Relaxed structures from a DFT study of these cases:
- an O vacancy with added N near the interface of amorphous Al2O3 on amorphous In3GaZn2O8
- an O vacancy near the interface of amorphous Al2O3 on amorphous In3GaZn2O8

They can include metastable forms and reference structures, such as a clean host or a free molecule. Learned potentials proposed many of the starting structures, and made any amorphous part.

A periodic cell (Al52Ga10In30NO157Zn20, charge +1, net moment 2 μB), relaxed in HSE06:
270
Lattice="11 0 0 0 11 0 0 0 26.1985" pbc="T T T"
O 0.326 10.05 0.199
O 7.527 9.451 0.251
In 8.258 3.503 0.372
In 2.572 3.758 0.637
O 5.543 7.159 0.616
Zn 6.905 0.211 0.797
Zn 3.583 0.342 0.757
O 9.233 5.16 1.022
Ga 5.742 5.276 1.041
O 5.979 3.189 1.147
In 3.475 7.456 1.087
O 1.322 7.699 1.139
In 9.378 9.09 1.076
O 3.866 5.216 1.411
In 0.093 6.006 1.397
Zn 0.063 2.426 1.593
O 9.193 2.255 1.707
O 3.271 9.675 1.739
O 3.307 2.041 1.905
Zn 1.332 9.697 1.935
O 1.045 3.989 2.266
O 5.862 0.127 2.446
O 9.456 7.487 2.405
O 0.869 0.793 2.555
O 8.863 10.5 2.576
Zn 8.461 5.726 2.711
In 5.351 2.131 2.787
O 6.519 5.653 2.766
O 3.944 7.27 3.144
Ga 2.354 1.528 3.445
Zn 4.136 5.181 3.401
Ga 10.337 0.095 3.485
Zn 8.891 2.723 3.528
O 0.582 6.512 3.618
O 0.254 9.442 3.624
In 4.284 9.461 3.554
O 7.168 1.981 3.944
O 9.449 4.507 4.024
Ga 10.211 7.739 4.1
In 7.274 10.706 4.137
O 4.72 3.514 4.213
O 6.143 8.946 4.218
O 3.561 0.373 4.278
In 0.654 4.452 4.311
Zn 2.338 7.109 4.273
O 10.039 1.478 4.611
In 6.419 6.913 4.571
O 1.78 2.579 4.846
O 2.674 5.278 4.827
O 8.537 7.141 4.998
O 2.974 8.707 5.209
Zn 1.202 9.469 5.36
In 6.36 2.898 5.623
O 8.827 10.169 5.579
O 6.86 5.005 5.69
O 10.836 8.113 5.888
Zn 4.371 0.526 6.028
O 6.409 0.524 6.006
In 8.967 5.028 6.041
In 3.189 3.822 6.106
O 0.104 4.853 6.31
O 5.214 6.986 6.304
Zn 1.195 1.553 6.449
In 9.12 1.046 6.463
O 4.584 2.393 6.634
O 8.168 2.979 6.772
In 8.861 8.42 6.799
O 1.281 10.642 6.835
Zn 0.396 6.596 7.046
In 3.916 8.314 7.102
Zn 5.866 5.481 7.313
O 10.651 1.843 7.507
O 9.363 6.47 7.633
O 4.345 10.342 7.61
O 2.156 2.824 7.664
O 1.803 7.812 7.845
O 7.21 8.8 8
In 6.454 10.811 8.023
O 4.207 4.713 8.106
Ga 0.956 9.515 8.209
O 8.366 0.602 8.418
In 4.008 2.582 8.703
O 10.21 9.26 8.839
In 7.812 2.805 8.866
O 6.875 4.838 8.931
O 5.963 1.766 8.965
In 0.393 3.008 8.956
Zn 8.669 5.646 9.233
O 4.378 8.112 9.234
O 9.538 3.904 9.679
Zn 2.363 7.591 9.761
O 1.846 9.731 9.827
In 6.586 8.21 9.881
In 3.971 10.184 9.853
O 3.264 1.14 10.022
In 4.892 5.212 10.04
In 9.307 0.122 10.186
O 6.071 10.225 10.201
O 1.801 3.695 10.291
Ga 10.174 8.124 10.34
O 10.849 1.444 10.434
O 8.541 7.242 10.417
O 0.573 6.985 10.535
Zn 1.499 0.496 10.678
O 4.613 3.305 10.779
O 8.039 1.77 10.883
Zn 6.024 1.727 10.954
O 3.248 6.338 10.994
O 6.046 6.55 11.118
In 1.404 5.322 11.525
Ga 2.967 2.797 11.563
O 9.907 9.535 11.586
In 9.445 3.03 11.771
O 3.688 9.533 12.046
Zn 7.877 6.407 12.13
In 4.511 7.541 12.224
O 2.067 1.365 12.34
O 10.858 4.359 12.546
O 7.986 4.515 12.563
O 5.385 1.273 12.696
O 6.223 8.608 12.702
O 2.697 4.192 12.767
Zn 5.499 10.389 12.824
O 10.002 1.548 13.345
Ga 9.935 8.895 13.351
O 8.662 7.551 13.54
In 2.401 9.311 13.636
Ga 0.836 1.379 13.667
O 0.61 8.147 13.776
N 5.174 4.009 14
O 3.44 7.327 13.981
Zn 3.468 5.233 14.119
Ga 5.822 2.159 14.216
Al 0.167 4.241 14.266
Al 7.957 4.271 14.278
O 1.267 10.819 14.525
O 7.604 2.572 14.574
In 7.108 8.548 14.589
O 6.349 10.486 14.678
O 0.935 2.786 14.808
O 1.294 5.457 14.796
O 9.416 9.922 14.83
O 9.572 4.64 14.985
In 9.084 1.115 15.223
Al 0.774 7.082 15.201
O 7.265 5.579 15.331
O 3.099 9.363 15.629
O 5.195 1.614 15.904
O 5.619 7.64 15.909
O 3.977 5.782 15.976
Al 8.933 6.008 16.027
O 10.185 7.262 15.959
Al 3.666 7.647 15.961
Al 1.823 10.467 16.249
Al 6.098 0.098 16.286
Al 9.726 8.981 16.349
O 2.885 3.51 16.422
Al 5.726 5.811 16.384
O 1.952 7.096 16.468
Al 1.211 2.619 16.607
Al 2.233 5.201 16.625
O 8.041 8.427 16.609
O 10.312 2.045 16.699
O 7.789 0.409 16.777
O 2.016 1.077 16.866
O 0.281 9.692 16.928
Al 4.428 2.875 16.974
O 0.517 4.274 17.134
O 5.697 4.143 17.171
O 5.472 9.847 17.36
Al 9.755 3.542 17.488
O 8.836 5.108 17.528
Al 6.481 8.25 17.484
O 7.998 2.855 17.886
O 6.591 6.377 17.935
O 3.945 7.766 17.906
Al 7.211 4.42 18.113
O 2.585 10.206 18.183
Al 7.888 1.196 18.365
O 4.178 1.976 18.449
O 2.47 5.309 18.406
Al 4.107 9.422 18.389
Al 2.505 1.085 18.711
Al 0.82 9.592 18.669
O 1.377 2.535 18.767
Al 2.684 6.962 18.884
Al 1.068 4.368 19.07
O 6.44 0.574 19.175
O 1.306 7.992 19.192
O 6.766 8.53 19.233
O 10.122 9.075 19.246
O 10.145 3.457 19.261
O 9.314 0.842 19.358
O 10.984 5.735 19.467
O 0.788 0.181 19.552
Al 10.859 1.823 19.558
Al 7.167 6.795 19.682
O 7.442 4.754 19.863
Al 10.631 7.425 19.913
Al 5.043 1.534 19.97
Al 9.383 5.036 19.985
O 8.877 6.809 20.021
O 4.506 9.383 20.159
Al 6.35 9.984 20.312
Al 9.455 10.32 20.263
O 3.32 0.866 20.4
O 3.404 6.78 20.504
O 1.82 4.285 20.868
O 5.895 6.401 20.874
O 5.868 2.845 20.957
O 7.948 10.192 21.071
O 0.434 1.88 21.275
Al 6.084 4.649 21.325
Al 4.782 7.768 21.283
O 5.541 0.381 21.399
Al 0.935 0.17 21.467
Al 3.765 10.485 21.497
Al 2.904 5.497 21.596
O 0.093 7.433 21.63
O 2.057 9.813 21.559
O 9.773 4.649 21.661
O 10.392 10.385 21.73
O 6.127 8.801 21.959
Al 1.353 3.092 22.076
O 4.318 4.583 22.202
Al 6.459 1.704 22.294
Al 1.659 8.139 22.379
Al 0.064 5.756 22.529
O 3.588 8.245 22.576
O 8.123 2.273 22.688
Al 7.52 9.564 22.661
O 7.135 4.839 22.833
O 1.846 6.291 22.762
O 2.733 2.408 23.006
Al 8.76 4.055 22.978
O 0.61 4.04 23.313
O 3.946 10.908 23.3
O 0.984 0.398 23.433
Al 10.415 9.977 23.427
Al 4.106 3.405 23.513
O 8.939 8.888 23.473
O 7.008 0.073 23.579
O 5.547 2.384 23.687
O 9.815 5.887 23.805
Al 2.613 0.854 23.878
O 0.704 8.783 23.858
O 4.965 6.422 24.105
Al 8.472 1.443 24.246
Al 6.512 5.751 24.239
Al 4.101 7.89 24.205
Al 5.379 10.792 24.343
Al 9.213 7.373 24.425
O 9.792 0.298 24.554
O 9.304 3.349 24.592
O 7.514 7.105 24.834
O 5.346 9.086 24.803
Al 0.038 3.833 24.941
Al 0.491 0.588 25.345
O 3.983 3.384 25.297
O 2.781 8.037 25.345
O 2.31 0.613 25.552
Al 5.658 2.577 25.592
O 6.575 4.604 25.586
Al 0.979 8.395 25.619
O 7.426 1.774 25.652
O 5.161 0.749 25.827
O 0.408 2.309 25.836
O 10.219 7.769 25.811
Al 6.505 8.198 25.811
O 0.997 4.914 25.961

A periodic cell (Al52Ga10In30NO157Zn20, charge +1, net moment 2 μB), relaxed in HSE06:
270
Lattice="11 0 0 0 11 0 0 0 26.1985" pbc="T T T"
O 7.533 9.454 0.247
O 0.337 10.051 0.195
In 8.262 3.503 0.385
In 2.586 3.748 0.641
O 5.548 7.167 0.623
Zn 6.915 0.214 0.791
Zn 3.6 0.335 0.756
O 9.246 5.155 1.022
Ga 5.75 5.283 1.041
O 5.997 3.182 1.144
In 3.475 7.45 1.079
O 1.321 7.696 1.133
In 9.38 9.081 1.077
O 3.878 5.209 1.413
In 0.105 5.997 1.401
Zn 0.071 2.416 1.592
O 9.202 2.245 1.71
O 3.277 9.667 1.732
O 3.317 2.031 1.91
Zn 1.339 9.695 1.93
O 1.058 3.975 2.265
O 5.868 0.119 2.44
O 9.455 7.481 2.408
O 0.877 0.789 2.559
O 8.868 10.488 2.584
Zn 8.472 5.713 2.713
In 5.364 2.123 2.781
O 6.53 5.647 2.765
O 3.937 7.261 3.135
Zn 4.145 5.169 3.407
Ga 10.346 0.088 3.482
Ga 2.364 1.52 3.453
Zn 8.896 2.7 3.537
In 4.291 9.443 3.546
O 0.578 6.496 3.611
O 0.257 9.431 3.616
O 7.174 1.958 3.95
O 9.452 4.487 4.022
Ga 10.209 7.727 4.106
In 7.28 10.691 4.147
O 4.729 3.498 4.211
O 6.148 8.933 4.215
O 3.554 0.346 4.28
In 0.66 4.434 4.306
Zn 2.333 7.093 4.261
O 10.039 1.454 4.625
In 6.441 6.899 4.572
O 2.679 5.264 4.828
O 1.785 2.565 4.858
O 8.546 7.127 5.01
O 2.972 8.688 5.204
Zn 1.207 9.465 5.343
In 6.355 2.873 5.626
O 8.814 10.15 5.615
O 6.871 4.976 5.692
O 10.846 8.097 5.886
Zn 4.368 0.504 6.024
O 6.399 0.507 6.015
In 8.971 5 6.042
In 3.177 3.821 6.132
O 0.107 4.832 6.298
O 5.217 6.944 6.281
In 9.136 1.021 6.489
Zn 1.186 1.555 6.471
O 4.57 2.371 6.632
O 8.156 2.945 6.783
In 8.88 8.403 6.841
O 1.245 10.631 6.824
Zn 0.393 6.567 7.04
In 3.902 8.253 7.08
Zn 5.873 5.453 7.312
O 10.642 1.875 7.52
O 9.354 6.428 7.636
O 4.351 10.298 7.599
O 2.15 2.819 7.692
O 1.798 7.765 7.837
O 7.188 8.789 8.01
In 6.456 10.796 8.027
O 4.205 4.691 8.1
Ga 0.914 9.459 8.163
O 8.371 0.57 8.457
In 4.017 2.553 8.7
O 10.18 9.147 8.769
In 7.815 2.787 8.872
O 5.97 1.729 8.985
In 0.395 2.994 9.009
O 6.853 4.833 8.951
Zn 8.667 5.617 9.25
O 4.363 8.028 9.18
O 9.518 3.877 9.704
Zn 2.306 7.548 9.778
In 6.536 8.126 9.849
O 1.792 9.696 9.778
In 3.902 10.118 9.763
O 3.26 1.102 10.001
In 4.854 5.227 10.04
In 9.279 0.138 10.253
Ga 10.15 8.082 10.323
O 6.004 10.132 10.268
O 10.86 1.411 10.433
O 1.788 3.699 10.351
O 8.505 7.208 10.424
O 0.546 6.946 10.58
Zn 1.496 0.451 10.665
O 4.607 3.298 10.759
O 8.017 1.782 10.922
Zn 6.026 1.876 10.998
O 3.221 6.315 11.01
O 5.997 6.549 11.179
O 9.868 9.524 11.543
Ga 2.961 2.759 11.553
In 1.446 5.312 11.662
In 9.4 3.065 11.832
O 3.614 9.466 11.919
Zn 7.867 6.392 12.168
O 2.094 1.306 12.332
In 4.445 7.464 12.332
Zn 5.458 10.323 12.304
O 10.85 4.358 12.578
O 7.963 4.505 12.581
O 5.373 1.188 12.672
O 2.794 4.12 12.806
O 6.112 8.632 12.819
O 10.023 1.526 13.317
Ga 9.914 8.905 13.327
O 8.6 7.615 13.52
Ga 0.844 1.394 13.637
In 2.424 9.399 13.636
O 0.59 8.206 13.734
O 3.332 7.511 14.013
N 5.617 3.986 14.176
Ga 6.086 1.461 14.304
Al 0.051 4.231 14.312
Al 7.639 4.175 14.283
Zn 3.644 4.331 14.443
O 7.658 2.392 14.53
O 1.259 10.859 14.546
In 7.08 8.653 14.618
O 0.918 2.793 14.799
O 1.188 5.455 14.785
O 9.415 9.937 14.815
O 6.453 10.673 14.835
O 9.431 4.508 15.005
Al 0.762 7.11 15.127
In 9.18 1.086 15.258
O 7.238 5.634 15.362
O 3.115 9.439 15.674
O 3.978 5.799 15.869
O 10.147 7.265 15.893
Al 3.635 7.676 15.875
O 5.605 7.695 15.92
O 5.279 1.605 16.02
Al 8.923 5.962 15.963
O 2.955 3.543 16.268
Al 9.719 8.985 16.334
Al 1.825 10.499 16.262
Al 5.7 5.872 16.382
O 1.925 7.127 16.418
Al 6.2 0.132 16.548
Al 2.196 5.269 16.545
Al 1.194 2.62 16.591
O 8.017 8.522 16.612
O 10.35 2.051 16.739
O 7.922 0.407 16.891
O 2.053 1.118 16.865
O 0.268 9.719 16.929
Al 4.479 2.902 16.982
O 0.541 4.282 17.096
O 5.692 4.202 17.19
O 5.476 9.829 17.431
Al 9.758 3.584 17.454
O 8.863 5.165 17.533
Al 6.487 8.255 17.505
O 8.008 2.915 17.858
O 6.596 6.41 17.948
O 3.92 7.753 17.885
Al 7.224 4.491 18.098
O 2.571 10.24 18.201
O 2.476 5.312 18.337
Al 7.942 1.279 18.419
Al 4.066 9.4 18.378
O 4.157 2.06 18.47
Al 2.513 1.116 18.716
Al 0.815 9.62 18.67
O 1.395 2.567 18.756
Al 2.674 6.957 18.864
Al 1.084 4.391 19.047
O 6.43 0.639 19.108
O 10.167 3.495 19.232
O 1.311 8.013 19.178
O 6.786 8.541 19.254
O 10.129 9.109 19.264
O 9.324 0.915 19.436
O 0.013 5.764 19.457
O 0.784 0.214 19.556
Al 10.88 1.865 19.563
Al 7.185 6.814 19.699
O 7.457 4.784 19.859
Al 10.643 7.452 19.91
Al 5.046 1.577 19.966
Al 9.405 5.061 19.964
O 8.898 6.83 20.024
O 4.499 9.39 20.148
Al 6.345 9.996 20.296
Al 9.464 10.357 20.274
O 3.329 0.893 20.396
O 3.406 6.783 20.483
O 1.838 4.306 20.855
O 5.903 6.419 20.883
O 5.889 2.864 20.962
O 7.943 10.223 21.055
O 0.454 1.909 21.278
Al 6.1 4.666 21.325
Al 4.781 7.784 21.265
O 5.558 0.402 21.36
Al 0.939 0.194 21.476
Al 3.771 10.507 21.479
O 9.795 4.662 21.64
Al 2.916 5.516 21.593
O 0.101 7.455 21.628
O 2.063 9.834 21.556
O 10.394 10.412 21.742
O 6.121 8.824 21.95
Al 1.373 3.12 22.073
O 4.33 4.601 22.201
Al 6.482 1.709 22.297
Al 1.665 8.157 22.375
Al 0.07 5.773 22.516
O 3.589 8.242 22.569
Al 7.517 9.587 22.644
O 8.142 2.3 22.688
O 7.148 4.86 22.834
O 1.849 6.304 22.756
O 2.748 2.432 23.008
Al 8.787 4.101 22.98
O 0.617 4.058 23.312
O 3.963 10.926 23.279
O 1.002 0.421 23.431
Al 10.409 9.983 23.43
Al 4.123 3.425 23.514
O 8.932 8.899 23.462
O 6.999 0.09 23.554
O 5.562 2.401 23.683
O 9.792 5.891 23.777
Al 2.634 0.872 23.872
O 0.707 8.799 23.855
O 4.963 6.42 24.124
Al 8.521 1.499 24.248
Al 6.515 5.757 24.242
Al 4.101 7.89 24.2
Al 5.387 10.795 24.333
Al 9.206 7.382 24.412
O 9.807 0.312 24.552
O 9.325 3.354 24.594
O 7.513 7.114 24.834
O 5.344 9.091 24.799
Al 0.062 3.825 24.943
Al 0.515 0.585 25.336
O 3.998 3.386 25.299
O 2.78 8.037 25.339
O 2.333 0.609 25.544
O 7.444 1.781 25.643
Al 5.672 2.577 25.586
O 6.588 4.613 25.592
Al 0.98 8.398 25.614
O 5.176 0.75 25.819
O 0.431 2.304 25.836
O 10.217 7.774 25.795
Al 6.503 8.205 25.81
O 1.011 4.911 25.964

A periodic cell (Al52Ga10In30NO157Zn20, net moment 1 μB), relaxed in HSE06:
270
Lattice="11 0 0 0 11 0 0 0 26.1985" pbc="T T T"
O 7.525 9.454 0.247
O 0.326 10.054 0.194
In 8.262 3.503 0.369
In 2.579 3.757 0.646
O 5.542 7.171 0.623
Zn 6.9 0.213 0.791
Zn 3.582 0.342 0.754
O 9.236 5.157 1.024
Ga 5.747 5.285 1.045
O 5.982 3.186 1.142
In 3.468 7.457 1.08
O 1.313 7.7 1.125
In 9.372 9.08 1.081
O 3.873 5.216 1.414
In 0.098 5.999 1.4
Zn 0.065 2.407 1.593
O 9.192 2.25 1.704
O 3.273 9.674 1.734
O 3.311 2.034 1.91
Zn 1.334 9.697 1.932
O 1.051 3.972 2.259
O 5.87 0.121 2.442
O 9.466 7.476 2.407
O 0.878 0.788 2.565
O 8.873 10.484 2.588
Zn 8.472 5.708 2.724
In 5.364 2.124 2.786
O 6.528 5.657 2.766
O 3.927 7.272 3.134
Zn 4.159 5.183 3.413
Ga 10.348 0.078 3.498
Ga 2.367 1.521 3.46
Zn 8.897 2.701 3.534
O 0.594 6.496 3.603
O 0.27 9.43 3.627
In 4.289 9.446 3.554
O 7.175 1.961 3.951
O 9.46 4.486 4.025
Ga 10.223 7.722 4.109
O 4.745 3.51 4.203
O 6.154 8.933 4.207
In 7.287 10.694 4.159
O 3.568 0.355 4.284
In 0.674 4.436 4.304
Zn 2.341 7.1 4.287
O 10.037 1.458 4.617
In 6.461 6.908 4.592
O 2.694 5.267 4.83
O 1.796 2.573 4.86
O 8.566 7.133 5.011
O 2.981 8.701 5.219
Zn 1.213 9.47 5.372
In 6.358 2.885 5.628
O 8.841 10.154 5.611
O 6.888 4.992 5.691
O 10.867 8.088 5.885
Zn 4.383 0.503 6.04
O 6.415 0.5 6.018
In 8.993 4.985 6.057
In 3.179 3.844 6.164
O 0.137 4.852 6.285
O 5.21 6.949 6.285
In 9.151 1.028 6.496
Zn 1.2 1.57 6.483
O 4.575 2.379 6.623
O 8.15 2.95 6.782
In 8.915 8.403 6.853
O 1.215 10.648 6.85
Zn 0.418 6.574 7.056
In 3.932 8.281 7.111
Zn 5.891 5.468 7.318
O 10.634 1.999 7.452
O 9.384 6.413 7.642
O 4.362 10.309 7.611
O 2.17 2.809 7.712
O 1.832 7.771 7.843
O 7.213 8.751 7.995
In 6.486 10.772 8.032
O 4.218 4.695 8.093
Ga 0.965 9.469 8.205
O 8.407 0.569 8.456
In 4.036 2.541 8.705
O 10.224 9.127 8.768
In 7.825 2.789 8.883
O 6.875 4.825 8.935
O 5.99 1.733 8.963
In 0.398 2.977 9.034
O 4.397 8.059 9.221
Zn 8.679 5.616 9.257
O 9.521 3.872 9.737
Zn 2.348 7.556 9.788
O 1.863 9.669 9.815
In 6.58 8.164 9.89
In 3.999 10.125 9.871
O 3.302 1.085 10.007
In 4.877 5.204 10.044
O 6.109 10.189 10.191
In 9.271 0.147 10.288
Ga 10.178 8.085 10.331
O 10.91 1.34 10.351
O 1.793 3.701 10.358
O 8.536 7.216 10.42
O 0.575 6.951 10.584
Zn 1.547 0.438 10.666
O 4.614 3.28 10.749
O 8.024 1.782 10.92
Zn 6.006 1.695 10.961
O 3.243 6.315 11.017
O 6.023 6.528 11.137
Ga 2.981 2.782 11.572
O 9.892 9.524 11.551
In 1.444 5.316 11.659
In 9.342 3.1 11.881
O 3.707 9.514 12.013
Zn 7.867 6.423 12.157
O 2.1 1.329 12.328
In 4.484 7.467 12.316
O 10.838 4.372 12.584
O 7.955 4.551 12.596
O 5.364 1.225 12.691
O 6.209 8.554 12.727
O 2.775 4.143 12.819
Zn 5.489 10.339 12.831
O 10.02 1.502 13.259
Ga 9.934 8.92 13.337
O 8.67 7.585 13.523
Ga 0.834 1.401 13.618
In 2.424 9.38 13.645
O 0.604 8.203 13.753
O 3.375 7.504 14.016
Ga 5.875 2.087 14.212
N 5.61 3.979 14.191
Al 0.046 4.254 14.318
Al 7.592 4.252 14.298
Zn 3.74 4.49 14.375
O 7.691 2.451 14.521
O 1.259 10.864 14.528
In 7.108 8.521 14.607
O 6.348 10.467 14.68
O 0.883 2.794 14.785
O 1.192 5.465 14.806
O 9.427 9.943 14.821
O 9.441 4.543 15.031
In 9.124 1.102 15.203
Al 0.76 7.115 15.155
O 7.274 5.712 15.392
O 3.103 9.442 15.68
O 5.213 1.59 15.926
O 3.959 5.816 15.917
O 10.16 7.277 15.933
Al 3.637 7.681 15.891
O 5.593 7.686 15.926
Al 8.947 5.972 16.011
Al 1.807 10.509 16.247
Al 6.122 0.085 16.29
O 2.927 3.545 16.276
Al 9.713 8.997 16.342
Al 5.7 5.858 16.366
O 1.926 7.139 16.438
Al 2.209 5.26 16.541
Al 1.183 2.626 16.567
O 8.025 8.504 16.631
O 10.323 2.032 16.716
O 7.806 0.412 16.784
O 2.038 1.122 16.856
Al 4.454 2.885 16.941
O 0.266 9.729 16.929
O 0.517 4.269 17.105
O 5.689 4.179 17.159
Al 9.732 3.555 17.443
O 5.473 9.872 17.39
Al 6.471 8.276 17.492
O 8.851 5.148 17.57
O 7.981 2.892 17.851
O 3.92 7.784 17.892
O 6.57 6.403 17.952
Al 7.202 4.47 18.098
O 2.564 10.254 18.208
Al 7.883 1.23 18.344
O 2.457 5.319 18.34
O 4.164 2.044 18.445
Al 4.076 9.437 18.36
Al 2.511 1.125 18.7
Al 0.808 9.619 18.665
O 1.378 2.556 18.763
Al 2.665 6.97 18.845
Al 1.063 4.385 19.029
O 6.434 0.622 19.17
O 10.141 3.478 19.227
O 1.296 8.012 19.177
O 6.76 8.552 19.246
O 10.112 9.098 19.248
O 9.294 0.88 19.361
Al 10.85 1.848 19.541
O 10.992 5.755 19.456
O 0.755 0.202 19.559
Al 7.161 6.819 19.68
O 7.428 4.772 19.86
Al 9.38 5.052 19.942
Al 10.624 7.445 19.898
Al 5.039 1.575 19.955
O 8.874 6.824 20.012
O 4.491 9.411 20.145
Al 6.338 10.019 20.29
Al 9.446 10.353 20.252
O 3.318 0.907 20.388
O 3.393 6.79 20.472
O 1.823 4.303 20.847
O 5.89 6.429 20.881
O 5.859 2.874 20.957
O 7.936 10.216 21.058
O 0.423 1.905 21.268
Al 6.086 4.676 21.315
Al 4.766 7.796 21.252
O 5.533 0.411 21.389
Al 0.917 0.192 21.46
Al 3.76 10.523 21.474
O 9.768 4.663 21.63
Al 2.899 5.518 21.576
O 0.082 7.458 21.618
O 2.054 9.842 21.556
O 10.375 10.408 21.729
O 6.101 8.831 21.957
Al 1.351 3.115 22.058
O 4.311 4.608 22.2
Al 6.453 1.731 22.283
Al 1.651 8.155 22.364
Al 0.05 5.772 22.5
O 3.573 8.236 22.563
Al 7.506 9.582 22.642
O 8.118 2.293 22.683
O 1.829 6.303 22.741
O 7.131 4.857 22.83
O 2.727 2.429 23.002
Al 8.768 4.088 22.97
O 0.598 4.053 23.3
O 3.941 10.922 23.287
O 0.978 0.418 23.43
Al 10.399 9.982 23.418
Al 4.101 3.426 23.508
O 8.922 8.897 23.457
O 7.003 0.086 23.572
O 5.543 2.404 23.682
O 9.789 5.899 23.771
O 0.695 8.797 23.849
Al 2.61 0.871 23.868
O 4.953 6.423 24.13
Al 8.467 1.452 24.233
Al 6.504 5.757 24.239
Al 4.091 7.894 24.193
Al 5.373 10.798 24.329
Al 9.198 7.384 24.409
O 9.784 0.303 24.547
O 9.306 3.365 24.585
O 7.504 7.114 24.831
O 5.335 9.093 24.797
Al 0.044 3.827 24.934
Al 0.49 0.587 25.332
O 3.981 3.39 25.295
O 2.772 8.044 25.336
O 2.312 0.618 25.543
O 7.426 1.781 25.643
Al 5.656 2.582 25.587
O 6.577 4.614 25.589
Al 0.97 8.401 25.61
O 5.159 0.753 25.816
O 0.403 2.304 25.831
O 10.207 7.779 25.793
Al 6.495 8.206 25.807
O 0.998 4.909 25.959
